Relaxed structures: I4/mmm TiGa3(112) on I4/mmm TiAl3(112)

1 cell of TiGa3(112) on 1 of TiAl3(112), with [11-1] along [11-1]; the film is strained by +1.7% and −0.9% in the plane and +0.1% along its normal. The learned potential PET-MAD placed the film on the substrate, for up to three pairs of terminations. DFT then relaxed up to 6 Å on each side of the interface, with the rest of the substrate held and the rest of the film rigid, and the same atoms of each slab alone.

The interface (18 Al, 18 Ga and 12 Ti atoms), relaxed in r2SCAN+rVV10:
48
Lattice="5.0545 0 0 0 5.3961 0 0 0 38.4" pbc="T T F"
Al 2.72 0.004 6.662
Al 0.319 1.389 6.715
Al 0.317 4.015 6.717
Ti 2.913 2.7 6.769
Ti 4.329 0.001 8.958
Al 1.809 1.349 8.987
Al 4.361 2.699 9.022
Al 1.81 4.047 8.987
Al 0.734 0 11.268
Al 3.261 1.349 11.268
Ti 0.734 2.698 11.268
Al 3.261 4.047 11.268
Ti 2.174 0 13.549
Al 4.701 1.349 13.549
Al 2.174 2.698 13.549
Al 4.701 4.047 13.549
Al 3.631 0.001 15.83
Al 1.096 1.35 15.825
Ti 3.623 2.699 15.83
Al 1.096 4.049 15.825
Ti 0.016 0.002 18.13
Al 2.548 1.353 18.09
Al 0.045 2.7 18.082
Al 2.548 4.047 18.09
Ga 1.497 0.003 20.326
Ga 3.971 1.365 20.346
Ga 3.97 4.037 20.346
Ti 1.432 2.701 20.406
Ti 2.806 0.004 22.633
Ga 0.281 1.344 22.623
Ga 2.836 2.702 22.634
Ga 0.281 4.059 22.623
Ga 4.196 0.004 24.892
Ga 1.659 1.357 24.889
Ti 4.184 2.702 24.905
Ga 1.659 4.047 24.89
Ti 0.508 0.005 27.16
Ga 3.035 1.349 27.16
Ga 0.507 2.703 27.16
Ga 3.034 4.056 27.161
Ga 1.853 0.002 29.364
Ga 4.421 1.355 29.416
Ga 4.424 4.046 29.418
Ti 1.925 2.7 29.5
Ti 3.233 5.394 31.527
Ga 0.791 1.275 31.684
Ga 0.791 4.13 31.688
Ga 3.553 2.696 31.805

The strained slab of I4/mmm TiGa3(112) alone (18 Ga and 6 Ti atoms), relaxed in r2SCAN+rVV10:
24
Lattice="5.0545 0 0 0 5.3961 0 0 0 25.6" pbc="T T F"
Ga 1.271 0.01 6.935
Ga 3.993 1.432 7.107
Ga 3.993 3.985 7.107
Ti 1.496 2.708 7.273
Ti 2.856 0.011 9.295
Ga 0.356 1.354 9.395
Ga 2.942 2.709 9.434
Ga 0.357 4.064 9.395
Ga 4.235 0.012 11.643
Ga 1.725 1.369 11.661
Ti 4.257 2.71 11.69
Ga 1.725 4.051 11.661
Ti 0.581 0.013 13.928
Ga 3.109 1.357 13.927
Ga 0.581 2.711 13.927
Ga 3.108 4.064 13.928
Ga 1.927 0.01 16.131
Ga 4.495 1.363 16.183
Ga 4.498 4.054 16.185
Ti 1.999 2.709 16.267
Ti 3.307 0.006 18.295
Ga 0.865 1.283 18.451
Ga 0.864 4.138 18.455
Ga 3.626 2.704 18.572
